Relaxed point defects in Sr11Pb4Ti10O35 (P1)

Each is one defect in a periodic cell, named by the atoms that it adds and removes. Nearby atoms may have rearranged, and its site needn't be the most stable one. Unless it was free, the lattice is the bulk crystal's, which may come from another functional.

O in place of one Sr atom (O71Pb8Sr21Ti20, charge -3, atomic moments summing to 0.9 μB), loosely relaxed in r2SCAN:
120
Lattice="-4.2853 4.3916 -10.2156 4.4636 -4.3246 -10.2675 -8.7839 -8.7511 0.0998" pbc="T T T"
O -2.414 -3.451 -18.701
O -6.013 -5.217 -18.505
O -1.589 -0.802 -18.494
Ti 0.171 0.022 -18.517
O -6.845 -7.851 -18.43
Sr -4.237 -4.364 -16.689
Sr -0.682 -2.603 -16.707
Sr -7.742 -6.095 -16.646
O -3.124 -2.083 -16.598
O -5.066 -6.929 -16.509
O -6.873 -3.65 -16.497
O -8.603 -8.647 -16.434
O -3.784 0.112 -15.146
O -2.555 -7.699 -14.167
O -4.548 -4.483 -14.184
O -0.891 -2.383 -14.176
Pb -3.349 -1.884 -14.227
O -6.211 -9.748 -14.116
O -8.014 -6.116 -14.105
Pb -6.738 -3.453 -14.052
Pb 1.999 -3.421 -14.107
O -2.163 1.104 -14.145
Pb -4.997 -6.876 -14.031
Pb -10.32 -5.318 -14.019
Pb -1.555 -5.345 -14.05
Sr 0.131 0.015 -14.023
O -3.408 2.713 -12.257
Ti -6.047 -9.607 -12.18
O -6.954 -7.826 -12.152
Ti -7.793 -6.12 -12.154
Ti 0.98 -6.082 -12.18
O 0.055 -4.296 -12.248
Ti -9.529 -2.627 -12.154
O -5.216 -2.601 -12.174
Ti -0.777 -2.608 -12.211
Ti -6.04 -0.867 -12.175
O -4.357 0.116 -12.218
Ti -2.532 0.885 -12.17
O -4.338 -8.756 -12.146
Ti -2.544 -7.842 -12.106
O -0.898 -6.881 -12.08
O -3.571 -6.121 -12.117
O -6.161 -5.17 -12.102
O -8.791 -4.361 -12.071
Ti -4.28 -4.35 -12.082
O -2.588 -3.522 -12.106
O 0.873 -1.641 -12.132
O -1.765 -0.829 -12.085
O -5.321 -11.34 -11.982
O -7.856 -1.746 -12.015
O -9.567 -7.002 -11.944
Sr 1.81 -3.464 -10.258
O -2.67 1.023 -10.25
Sr -3.452 -10.461 -10.2
O -6.113 -9.498 -10.162
Sr 0.056 -8.702 -10.212
O -2.64 -7.826 -10.199
Sr -5.187 -6.958 -10.167
O 0.887 -5.956 -10.24
Sr -10.445 -5.231 -10.169
O -4.365 -4.352 -10.201
Sr -6.912 -3.482 -10.175
O -0.803 -2.671 -10.231
O -9.629 -2.623 -10.151
Sr -3.413 -1.754 -10.21
O -5.966 -0.927 -10.206
Sr 0.101 0.004 -10.245
Sr -5.195 1.771 -10.238
O -4.281 4.319 -10.214
O -7.792 -6.11 -10.145
Sr -1.666 -5.205 -10.127
O -1.652 -0.791 -8.46
O -5.161 -11.317 -8.289
O -0.783 -7.047 -8.319
O -2.613 -3.396 -8.273
O -7.827 -1.711 -8.259
O 0.972 -1.732 -8.306
Ti -6.052 -0.849 -8.253
Ti -2.52 0.871 -8.271
Ti -6.059 -9.577 -8.237
O -4.342 -8.689 -8.236
O -6.973 -7.851 -8.155
O -9.593 -6.939 -8.216
Ti -7.8 -6.086 -8.211
O -3.474 -6.104 -8.224
Ti 0.906 -6.092 -8.187
O -6.063 -5.25 -8.212
O -8.674 -4.345 -8.221
O 0.099 -4.333 -8.159
Ti -9.592 -2.6 -8.226
O -5.216 -2.631 -8.23
Ti -0.807 -2.644 -8.191
O -4.272 -0.013 -8.234
O -3.442 2.633 -8.196
Ti -2.559 -7.782 -8.143
Ti -4.269 -4.345 -8.064
Sr 1.952 -3.393 -6.53
Sr -8.701 -8.694 -6.386
Sr -5.189 -6.979 -6.389
Sr -10.433 -5.233 -6.372
Sr -6.972 -3.467 -6.429
O -0.914 -2.234 -6.382
Sr -3.448 -1.723 -6.417
O -6.063 -0.835 -6.294
O -2.48 0.854 -6.318
O -6.026 -9.623 -6.239
O -7.831 -6.085 -6.222
O -4.5 -4.301 -6.218
Pb -0.974 -2.948 -4.037
O -8.906 -8.486 -3.858
O -5.376 -6.843 -3.878
O -3.785 -1.869 -3.911
Pb -7.82 -6.192 -3.765
O -2.019 -5.177 -3.818
Sr -4.4 -4.383 -3.719
Ti 0.02 -0.033 -2.017
O -6.126 -5.185 -1.853
O -1.801 -0.873 -1.93
O -7.124 -7.764 -1.837
O -2.759 -3.506 -1.779

O in place of one Ti atom (O71Pb8Sr22Ti19, charge +2), loosely relaxed in r2SCAN:
120
Lattice="-4.2853 4.3916 -10.2156 4.4636 -4.3246 -10.2675 -8.7839 -8.7511 0.0998" pbc="T T T"
Sr -4.174 -4.292 -20.396
O -5.966 -5.172 -18.635
O -2.486 -3.434 -18.503
O -1.56 -0.814 -18.469
O -6.872 -7.795 -18.435
Ti -5.142 -6.901 -18.386
Ti -8.626 -8.685 -18.265
Sr -4.219 -4.244 -16.691
Sr -0.705 -2.582 -16.688
Sr -7.73 -6.02 -16.566
O -3.404 -1.689 -16.567
O -5.158 -6.703 -16.513
O -8.502 -8.826 -16.376
O -5.283 -9.353 -14.332
O -0.992 -2.664 -14.194
O -2.791 0.769 -14.166
Pb -5.111 -6.649 -14.106
O -7.536 -6.365 -14.139
Pb -1.529 -5.039 -14.092
O -4.504 -4.274 -14.134
Pb -3.321 -1.689 -14.067
O -6.14 -0.93 -14.107
Pb -6.739 -3.328 -14.02
Pb -10.45 -4.972 -13.862
Sr -8.518 -8.728 -13.772
Pb 2.146 -3.134 -13.849
O -5.696 -9.003 -12.972
O -9.831 -6.598 -12.502
O -8.566 -4.229 -12.405
Ti -7.759 -6.068 -12.284
Ti 0.981 -6.022 -12.259
O 0.964 -1.995 -12.305
O -4.548 -8.63 -12.178
Ti -2.509 -7.74 -12.171
O -3.294 -6.023 -12.22
Ti -0.773 -2.582 -12.18
Ti -6.024 -0.802 -12.158
O -1.483 -0.734 -12.229
Ti -2.563 0.881 -12.173
O -0.777 -7.176 -12.063
O -6.018 -5.362 -12.053
O -0.183 -4.463 -12.137
Ti -4.296 -4.293 -12.097
O -2.695 -3.315 -12.072
O -5.398 -2.677 -12.074
O -7.972 -1.558 -12.14
Ti -9.514 -2.603 -11.99
O -4.243 -0.155 -12.032
O -3.7 2.466 -11.967
O -7.484 -7.737 -11.763
O -2.802 -7.897 -10.307
Sr -5.314 -7.063 -10.266
O 1.045 -6.022 -10.276
O -2.314 0.906 -10.279
O -4.453 -12.892 -10.214
Sr -3.586 -10.411 -10.241
Sr -1.708 -5.181 -10.197
O -4.352 -4.394 -10.18
Sr 1.773 -3.445 -10.214
O -0.77 -2.542 -10.218
O -6.149 -0.861 -10.2
O -7.951 -5.859 -10.075
Sr -6.896 -3.462 -10.146
O -9.464 -2.747 -10.147
Sr -3.422 -1.737 -10.146
Sr 0.087 -0.091 -10.14
Sr -5.234 1.731 -10.127
O -6.081 -9.737 -9.991
Sr -10.461 -5.283 -10.045
O -0.832 -6.929 -8.425
O -4.292 0.044 -8.372
O -3.413 2.667 -8.377
Ti -6.077 -9.614 -8.257
Ti -7.847 -6.059 -8.289
Ti 0.935 -6.065 -8.286
O 0.094 -4.314 -8.308
O -2.554 -3.501 -8.267
Ti -2.592 -7.837 -8.235
O -3.471 -6.113 -8.244
Ti -4.317 -4.371 -8.162
O -5.165 -2.602 -8.243
Ti -0.822 -2.597 -8.186
O -7.801 -1.747 -8.184
Ti -6.074 -0.874 -8.221
O -1.696 -0.865 -8.229
Ti -2.556 0.887 -8.223
O -4.335 -8.738 -8.107
O -6.943 -7.825 -8.118
O -9.544 -6.965 -8.099
O -6.108 -5.204 -8.109
O 0.955 -1.69 -8.089
O -5.224 -11.348 -7.958
O -8.715 -4.351 -7.959
O -2.407 -7.834 -6.363
Sr -5.236 -6.985 -6.401
Sr -10.433 -5.273 -6.414
Sr -1.686 -5.223 -6.434
Sr -6.938 -3.476 -6.368
Sr 1.796 -3.465 -6.407
Sr -3.435 -1.699 -6.39
O -2.604 0.94 -6.363
Sr -8.689 -8.672 -6.328
O -0.845 -2.675 -6.286
O -5.951 -0.803 -6.303
O -4.28 -4.351 -6.234
O -7.842 -6.199 -5.874
O -5.858 -9.596 -5.729
O 0.451 -0.481 -4.021
O -5.711 -7.057 -3.894
O -6.922 -3.869 -3.872
Pb -0.688 -2.603 -3.871
O -3.772 -1.796 -3.885
Pb -7.665 -5.976 -3.736
Sr -4.311 -4.306 -3.737
O -9.049 -7.065 -2.409
O -1.879 -0.555 -2.083
O -2.543 -3.407 -1.927
Ti 0.087 -0.091 -1.865
O -6.841 -8.301 -1.759
O -6.449 -5.471 -1.831

O in place of one Ti atom (O71Pb8Sr22Ti19, charge +4), loosely relaxed in r2SCAN:
120
Lattice="-4.2853 4.3916 -10.2156 4.4636 -4.3246 -10.2675 -8.7839 -8.7511 0.0998" pbc="T T T"
Sr -4.232 -4.325 -20.355
O -6.869 -7.819 -18.502
O -2.489 -3.431 -18.472
O -5.97 -5.16 -18.412
O -1.595 -0.848 -18.367
Ti -8.574 -8.679 -18.324
Sr -7.707 -6.003 -16.649
Sr -4.237 -4.259 -16.619
Sr -0.775 -2.602 -16.621
O -8.555 -8.483 -16.45
O -5.089 -6.97 -16.521
O -3.485 -1.898 -16.03
O -2.557 0.555 -14.525
O -6.042 -9.861 -14.159
O -4.823 -4.41 -14.154
Pb -6.874 -3.422 -14.156
O -6.461 -1.285 -14.195
O -2.434 -7.657 -14.124
O -7.701 -5.511 -14.114
Pb -1.689 -5.302 -14.095
O -0.98 -2.281 -14.132
Sr 0.181 -0.056 -14.136
Pb -5.155 -6.766 -13.975
Pb -10.234 -5.04 -14.019
Pb 2.226 -3.26 -13.985
Pb -3.023 -1.44 -13.993
O -9.455 -6.91 -12.725
O -4.335 -0.475 -12.521
O -2.833 -3.007 -12.383
O 1.074 -2.05 -12.374
O -7.071 -7.919 -12.282
Ti -2.486 -7.819 -12.214
O -3.305 -5.911 -12.189
O -0.273 -4.453 -12.177
O -5.699 -2.86 -12.167
Ti -0.717 -2.718 -12.191
O -1.344 -0.411 -12.193
O -3.701 2.678 -12.207
Ti -5.991 -9.477 -12.065
O -4.371 -8.524 -12.149
Ti -4.338 -4.274 -12.096
Ti -6.127 -0.969 -12.128
O -5.037 -11.177 -12.015
O -0.73 -7.103 -12.001
Ti -7.703 -6.054 -12.005
Ti -9.497 -2.623 -11.994
O -5.972 -5.464 -11.884
O -8.633 -4.332 -11.865
O -7.985 -1.516 -11.928
O -1.483 1.007 -11.919
O 1.096 -6.045 -10.281
O -4.204 -4.192 -10.253
Sr 1.9 -3.427 -10.257
O -0.899 -2.519 -10.346
O -6.167 -9.489 -10.22
O -2.584 -7.826 -10.169
O -8.024 -6.311 -10.201
Sr -1.712 -5.23 -10.16
Sr -3.388 -1.614 -10.214
O -5.919 -0.81 -10.248
Sr -5.093 1.733 -10.22
Sr -3.412 -10.45 -10.146
Sr -5.131 -6.972 -10.083
Sr -10.482 -5.312 -10.14
Sr -6.921 -3.47 -10.063
O -9.684 -2.537 -10.142
Sr 0.073 -0.003 -10.118
O -2.736 0.893 -9.965
Ti 0.999 -6.07 -8.481
O 0.948 -1.701 -8.363
O -5.208 -11.314 -8.311
Ti -2.543 -7.825 -8.268
O -6.069 -5.22 -8.347
O -8.716 -4.377 -8.273
O 0.105 -4.358 -8.312
O -7.811 -1.758 -8.295
Ti -6.069 -9.587 -8.162
O -4.311 -8.706 -8.232
O -6.94 -7.831 -8.173
O -0.782 -6.925 -8.243
O -3.439 -6.078 -8.238
O -2.539 -3.485 -8.207
O -5.173 -2.588 -8.223
Ti -0.814 -2.6 -8.166
Ti -2.583 0.895 -8.24
Ti -7.816 -6.114 -8.105
Ti -4.293 -4.313 -8.131
Ti -9.545 -2.612 -8.148
Ti -6.043 -0.864 -8.133
O -1.693 -0.845 -8.129
O -9.604 -7.003 -7.976
O -4.327 0.018 -8.012
O -3.43 2.651 -8.04
Sr 1.855 -3.432 -6.604
Sr -5.146 -6.962 -6.423
Sr -1.593 -5.265 -6.382
Sr -10.413 -5.183 -6.363
Sr -6.953 -3.472 -6.384
O -6.054 -9.607 -6.272
Sr -8.683 -8.768 -6.327
O -4.396 -4.371 -6.26
O -0.696 -2.609 -6.344
Sr -3.399 -1.725 -6.325
O -6.179 -0.929 -6.263
O -2.583 -7.813 -6.185
O -7.715 -6.011 -6.244
O -2.773 0.787 -5.731
O -8.945 -8.406 -3.877
O -4.854 -7.196 -3.871
O -3.916 -1.896 -3.917
Pb -7.968 -6.126 -3.678
Sr -4.411 -4.468 -3.737
Pb -0.298 -2.898 -3.658
O -2.046 -0.503 -2.184
O -2.478 -3.429 -2.05
Ti -3.504 -1.842 -2.128
O -6.283 -5.287 -1.977
O -6.99 -7.957 -1.902
Ti -8.716 -8.738 -1.819
O -0.098 -0.089 -0.016

O in place of one Ti atom (O71Pb8Sr22Ti19, charge -2), loosely relaxed in r2SCAN:
120
Lattice="-4.2853 4.3916 -10.2156 4.4636 -4.3246 -10.2675 -8.7839 -8.7511 0.0998" pbc="T T T"
O -2.467 -3.435 -18.488
O -1.57 -0.81 -18.522
O -6.85 -7.835 -18.404
O -6.003 -5.182 -18.412
Ti -8.575 -8.722 -18.337
Sr -7.73 -6.079 -16.603
Sr -4.206 -4.313 -16.648
Sr -0.786 -2.592 -16.647
O -3.338 -1.661 -16.57
O -5.073 -6.949 -16.461
O -8.681 -8.504 -16.418
O -2.598 0.91 -14.537
O -2.488 -7.639 -14.157
O -6.178 -9.725 -14.097
O -7.907 -6.134 -14.081
Pb -1.603 -5.314 -14.09
O -4.528 -4.446 -14.123
Pb -6.787 -3.452 -14.052
Pb 2.036 -3.42 -14.136
O -0.881 -2.327 -14.138
Pb -3.17 -1.39 -14.053
Sr -8.572 -8.749 -13.994
Pb -4.991 -6.871 -14.033
Pb -10.424 -5.551 -13.973
O -9.537 -7.137 -12.406
O -1.608 -0.624 -12.306
O -3.392 2.81 -12.32
O -4.298 -8.693 -12.18
Ti -4.215 -4.258 -12.158
O -2.609 -3.299 -12.183
Ti -9.542 -2.683 -12.173
Ti -0.669 -2.636 -12.193
Ti -6.073 -0.891 -12.244
O -4.474 -0.004 -12.199
Ti -6.008 -9.578 -12.15
O -6.923 -7.835 -12.119
Ti -2.506 -7.833 -12.139
Ti -7.68 -6.095 -12.135
O -3.468 -6.027 -12.074
O 0.051 -4.307 -12.117
O -5.29 -2.635 -12.109
O 0.939 -1.658 -12.066
O -0.85 -6.897 -12.041
O -6.103 -5.206 -11.982
O -8.832 -4.431 -12.046
O -7.889 -1.778 -12.004
O -5.255 -11.296 -11.925
O -1.622 0.722 -11.737
Sr 1.884 -3.499 -10.271
O -0.927 -2.519 -10.282
Sr -3.399 -1.54 -10.295
Sr -5.191 1.742 -10.278
Sr -3.421 -10.462 -10.181
O -6.014 -9.432 -10.156
O -2.632 -7.848 -10.174
Sr -5.131 -6.948 -10.186
O -7.982 -6.217 -10.192
O 0.971 -6.069 -10.248
Sr -10.506 -5.356 -10.189
Sr -1.666 -5.196 -10.219
O -4.274 -4.26 -10.18
Sr -6.914 -3.445 -10.179
Sr -8.665 -0.013 -10.176
O -4.233 4.271 -10.191
Sr -8.553 -8.776 -10.075
O -9.645 -2.59 -10.123
O -6.027 -0.86 -10.13
O -2.91 1.052 -9.904
O 0.041 -4.332 -8.364
O 0.97 -1.723 -8.403
O -5.166 -11.306 -8.319
O -0.804 -6.961 -8.3
Ti 0.957 -6.096 -8.307
O -6.072 -5.253 -8.318
Ti -0.813 -2.578 -8.263
O -1.664 -0.825 -8.296
Ti -6.027 -9.595 -8.205
O -6.976 -7.843 -8.167
Ti -2.546 -7.831 -8.207
Ti -7.815 -6.115 -8.197
O -3.42 -6.065 -8.234
O -8.677 -4.349 -8.224
Ti -4.296 -4.327 -8.203
O -2.571 -3.454 -8.185
Ti -9.554 -2.621 -8.225
O -5.227 -2.623 -8.166
O -7.846 -1.725 -8.227
Ti -6.03 -0.864 -8.212
Ti -2.549 0.908 -8.174
O -4.311 -8.667 -8.14
O -9.598 -6.953 -8.107
O -4.341 -0.036 -8
O -3.437 2.676 -7.917
Sr 1.828 -3.449 -6.661
Sr -5.205 -6.962 -6.39
Sr -1.653 -5.21 -6.418
Sr -6.95 -3.468 -6.415
O -0.738 -2.546 -6.382
Sr -3.377 -1.746 -6.367
O -6.081 -9.645 -6.285
Sr -8.697 -8.755 -6.35
Sr -10.365 -5.207 -6.328
O -2.49 -7.758 -6.248
O -7.765 -6.054 -6.245
O -4.371 -4.399 -6.239
O -6.196 -0.89 -6.191
O -2.458 0.769 -6.139
O -8.896 -8.463 -3.855
O -5.367 -6.866 -3.87
O -2.012 -5.371 -3.929
O -3.786 -1.841 -3.892
Pb -7.811 -6.231 -3.742
Sr -4.402 -4.399 -3.728
Pb -0.383 -2.764 -3.647
Ti -3.461 -1.805 -1.997
O -6.117 -5.168 -1.868
O -2.779 -3.554 -1.886
O -1.774 -0.909 -1.928
Ti -8.758 -8.736 -1.846
O -7.114 -7.723 -1.827

O in place of one Ti atom (O71Pb8Sr22Ti19, charge -4), loosely relaxed in r2SCAN:
120
Lattice="-4.2853 4.3916 -10.2156 4.4636 -4.3246 -10.2675 -8.7839 -8.7511 0.0998" pbc="T T T"
O -1.553 -0.811 -18.455
O -6.866 -7.784 -18.433
O -5.976 -5.143 -18.404
O -2.442 -3.425 -18.434
Ti -8.611 -8.671 -18.317
Sr -0.649 -2.564 -16.65
Sr -7.703 -6.072 -16.581
Sr -4.207 -4.313 -16.627
O -5.048 -6.881 -16.534
O -3.282 -1.7 -16.465
O -8.644 -8.617 -16.405
O -6.695 -10.301 -14.762
O -5.929 -9.062 -14.461
O -0.959 -2.455 -14.166
O -2.539 0.98 -14.16
O -2.328 -7.657 -14.146
O -7.971 -6.08 -14.098
Pb -1.554 -5.311 -14.085
O -4.331 -4.19 -14.104
Pb -3.272 -1.768 -14.054
O -6.223 -0.963 -14.091
Pb -10.327 -5.295 -14.002
Pb 1.989 -3.627 -13.972
Pb -6.851 -3.389 -14.024
Sr -8.447 -8.797 -13.84
Pb -5.228 -6.918 -13.777
O -5.201 -11.458 -12.244
O -4.211 -8.57 -12.227
Ti -2.503 -7.811 -12.207
Ti 0.979 -6.124 -12.174
Ti -4.253 -4.291 -12.159
Ti -9.532 -2.595 -12.176
Ti -0.731 -2.612 -12.228
Ti -6.019 -0.853 -12.174
O -6.967 -7.702 -12.119
Ti -7.796 -6.097 -12.116
O -3.392 -6.016 -12.098
O -6.048 -5.2 -12.089
O 0.015 -4.381 -12.142
O -2.626 -3.373 -12.05
O 0.831 -1.768 -12.112
O -1.664 -0.81 -12.088
O -4.314 0.003 -12.127
Ti -2.485 0.879 -12.146
O -3.45 2.605 -12.097
O -9.587 -6.962 -11.999
O -0.763 -6.981 -11.953
O -8.713 -4.293 -11.952
O -5.246 -2.591 -12.004
O -7.851 -1.673 -11.986
Sr 1.921 -3.301 -10.367
Sr -5.213 -7.084 -10.267
Sr -3.504 -10.406 -10.232
Sr -8.529 -8.759 -10.224
O 0.983 -6.054 -10.163
Sr -10.412 -5.217 -10.157
Sr -1.664 -5.202 -10.211
Sr -6.922 -3.472 -10.188
O -0.808 -2.683 -10.172
Sr -3.395 -1.71 -10.208
O -2.602 0.92 -10.203
Sr -5.139 1.78 -10.193
O -4.334 -13.056 -10.148
O -2.627 -7.844 -10.132
O -7.793 -6.116 -10.129
O -4.302 -4.341 -10.129
O -9.659 -2.498 -10.129
O -6.037 -0.821 -10.134
Sr -8.671 0.001 -10.147
O -5.991 -9.545 -9.974
O -1.639 -0.862 -8.354
Ti 0.969 -6.064 -8.25
O -8.672 -4.309 -8.292
Ti -0.777 -2.59 -8.273
O 0.97 -1.716 -8.256
O -5.18 -11.331 -8.151
Ti -6.044 -9.582 -8.18
Ti -2.56 -7.819 -8.208
O -9.569 -6.975 -8.19
O -0.788 -6.942 -8.233
Ti -7.783 -6.1 -8.172
O -3.416 -6.074 -8.168
O -6.051 -5.222 -8.19
Ti -4.304 -4.351 -8.195
O 0.083 -4.343 -8.176
O -2.55 -3.466 -8.168
Ti -9.554 -2.565 -8.21
O -5.183 -2.603 -8.186
O -7.798 -1.7 -8.226
Ti -6.027 -0.839 -8.226
O -4.292 0.015 -8.237
Ti -2.505 0.876 -8.218
O -3.407 2.645 -8.185
O -6.943 -7.831 -8.095
O -4.291 -8.684 -8.045
Sr -10.351 -5.142 -6.544
Sr 1.848 -3.446 -6.457
Sr -1.674 -5.211 -6.396
Sr -6.963 -3.468 -6.38
Sr -3.42 -1.76 -6.4
Sr -8.696 -8.727 -6.344
Sr -5.215 -6.94 -6.347
O -7.849 -5.983 -6.264
O -0.772 -2.529 -6.263
O -2.507 0.666 -6.34
O -2.462 -7.77 -6.188
O -4.323 -4.367 -6.192
O -6.017 -0.864 -6.216
O -6.078 -9.627 -6.103
O -0.125 -0.214 -3.964
O -5.13 -6.942 -3.861
O -3.708 -1.893 -3.863
Pb -0.66 -2.556 -3.826
Sr -4.373 -4.389 -3.7
Pb -8.34 -5.949 -3.487
O -6.179 -5.225 -1.906
Ti -8.716 -8.756 -1.82
O -7.053 -7.858 -1.847
O -2.663 -3.521 -1.84
O -1.79 -0.924 -1.849

O in place of one Ti atom (O71Pb8Sr22Ti19, charge -6), loosely relaxed in r2SCAN:
120
Lattice="-4.2853 4.3916 -10.2156 4.4636 -4.3246 -10.2675 -8.7839 -8.7511 0.0998" pbc="T T T"
O -2.443 -3.47 -18.644
O -1.554 -0.796 -18.497
Ti -8.584 -8.701 -18.353
O -6.839 -7.783 -18.35
O -5.945 -5.177 -18.365
Sr -0.691 -2.569 -16.668
Sr -7.748 -6.079 -16.578
Sr -4.171 -4.31 -16.611
O -3.134 -1.964 -16.597
O -8.532 -8.645 -16.405
O -5.037 -6.921 -16.409
O -1.911 0.823 -14.435
O -6.075 -9.745 -14.069
O -2.471 -7.773 -14.105
O -7.673 -6.199 -14.082
O -4.42 -4.514 -14.105
Pb 1.955 -3.375 -14.115
O -0.587 -2.588 -14.15
Pb -5.11 -6.855 -13.993
Pb -1.515 -5.122 -14.039
Pb -6.897 -3.434 -14.007
Pb -3.161 -1.122 -14.02
Sr -8.56 -8.76 -13.846
Pb -10.501 -5.813 -13.736
O -3.557 2.72 -12.384
O -4.477 -0.036 -12.312
Ti -2.528 -7.799 -12.176
Ti -7.739 -6.078 -12.165
Ti 0.968 -6.033 -12.165
Ti -4.256 -4.288 -12.189
Ti -9.536 -2.618 -12.171
Ti -0.758 -2.541 -12.183
Ti -6.11 -0.877 -12.214
O -4.304 -8.672 -12.078
O -0.006 -4.421 -12.122
O -2.568 -3.457 -12.088
O -5.283 -2.673 -12.121
Ti -6.01 -9.582 -12.028
O -6.944 -7.873 -12.049
O -0.81 -7.016 -12.019
O -9.418 -6.822 -11.974
O -3.389 -6.076 -12.008
O -5.968 -5.284 -11.968
O -8.568 -4.283 -12.022
O 1.037 -1.763 -12.044
O -1.496 -0.913 -12.027
O -5.138 -11.272 -11.866
O -7.91 -1.678 -11.837
Sr -3.353 -1.523 -10.409
Sr -5.078 1.756 -10.366
Sr -3.396 -10.457 -10.159
Sr 0.053 -8.67 -10.197
Sr -8.772 -8.634 -10.219
Sr -5.145 -6.93 -10.166
O 0.916 -6.039 -10.199
Sr -10.449 -5.3 -10.208
Sr -1.666 -5.167 -10.195
Sr -6.89 -3.457 -10.185
Sr 1.833 -3.455 -10.224
O -0.755 -2.738 -10.178
O -5.912 -0.926 -10.156
O -4.168 4.275 -10.179
O -6.018 -9.45 -10.103
O -2.574 -7.873 -10.108
O -7.729 -6.089 -10.063
O -4.288 -4.278 -10.1
O -9.638 -2.644 -10.054
O -2.684 1.079 -10.09
O -1.697 -0.812 -8.504
O -5.167 -11.33 -8.272
O 0.975 -1.688 -8.332
Ti -6.029 -0.816 -8.256
Ti -2.537 0.919 -8.31
Ti -2.565 -7.821 -8.203
O -0.801 -6.953 -8.208
Ti -7.785 -6.072 -8.186
O -3.455 -6.099 -8.197
Ti 0.954 -6.076 -8.211
Ti -4.292 -4.289 -8.175
Ti -9.558 -2.603 -8.191
Ti -0.82 -2.535 -8.23
O -7.784 -1.739 -8.208
Ti -6.074 -9.574 -8.135
O -4.284 -8.713 -8.122
O -6.905 -7.81 -8.085
O -9.538 -6.964 -8.149
O -6.048 -5.194 -8.126
O -8.678 -4.35 -8.129
O 0.079 -4.337 -8.118
O -2.532 -3.478 -8.132
O -5.172 -2.596 -8.101
O -4.291 0.035 -8.137
O -3.39 2.674 -8.085
Sr 1.826 -3.441 -6.51
Sr -6.936 -3.441 -6.364
O -0.905 -2.127 -6.399
Sr -3.417 -1.669 -6.394
O -6.04 -9.657 -6.252
Sr -8.698 -8.634 -6.325
Sr -5.186 -6.944 -6.339
Sr -1.731 -5.251 -6.346
Sr -10.413 -5.227 -6.336
O -2.529 -7.803 -6.194
O -4.308 -4.365 -6.161
O -6.082 -0.783 -6.219
O -2.457 0.858 -6.206
O -7.8 -6.057 -6.134
O -0.058 -4.205 -5.1
O -3.761 -1.82 -3.884
O -8.869 -8.415 -3.824
O -5.186 -6.832 -3.829
O -2.212 -5.458 -3.842
Pb -0.865 -2.665 -3.832
Pb -7.936 -6.158 -3.726
Sr -4.436 -4.325 -3.669
Ti -8.744 -8.731 -1.869
O -7.002 -7.886 -1.795
O -6.176 -5.251 -1.794
O -2.692 -3.511 -1.841
O -1.82 -0.795 -1.813
